Relaxed surfaces of TcPt2 (P-3m1)

Miller indices refer to the conventional cell with roughly a = 2.8 Å, c = 6.8 Å. A slab's termination, or an adsorbate's site, needn't be the most stable one. Unless it was free, the lattice is the bulk crystal's, which may come from another functional.

A (0001) slab (4 Pt and 2 Tc atoms), relaxed in r2SCAN+rVV10:
6
Lattice="2.7451 0 0 -1.3726 2.3773 0 0 0 25.5714" pbc="T T F"
Pt 1.373 0.792 7.224
Tc 0 0 9.439
Pt 0 1.585 11.592
Pt 1.373 0.792 13.979
Tc 0 0 16.132
Pt 0 1.585 18.348

A (01-11) slab (14 Pt and 7 Tc atoms), relaxed in r2SCAN+rVV10:
21
Lattice="2.7451 0 0 -1.3726 7.1638 0 0 0 27.9394" pbc="T T F"
Pt 1.373 2.285 7.191
Pt -0.001 4.801 7.199
Tc 1.372 7.139 7.377
Tc 1.372 0.796 9.376
Pt -0.001 3.097 9.52
Pt 1.371 5.592 9.469
Pt 1.372 3.925 11.749
Pt -0.001 6.447 11.687
Tc -0.001 1.606 11.764
Pt 0 0.034 13.936
Tc 1.373 2.367 13.97
Pt 0 4.7 14.003
Pt 1.373 0.809 16.191
Tc 0.001 3.127 16.175
Pt 1.373 5.45 16.253
Pt 0.001 1.637 18.42
Pt 0.001 6.305 18.47
Tc 1.373 3.938 18.564
Tc 0 4.759 20.563
Pt 1.372 2.448 20.749
Pt 1.374 7.096 20.74
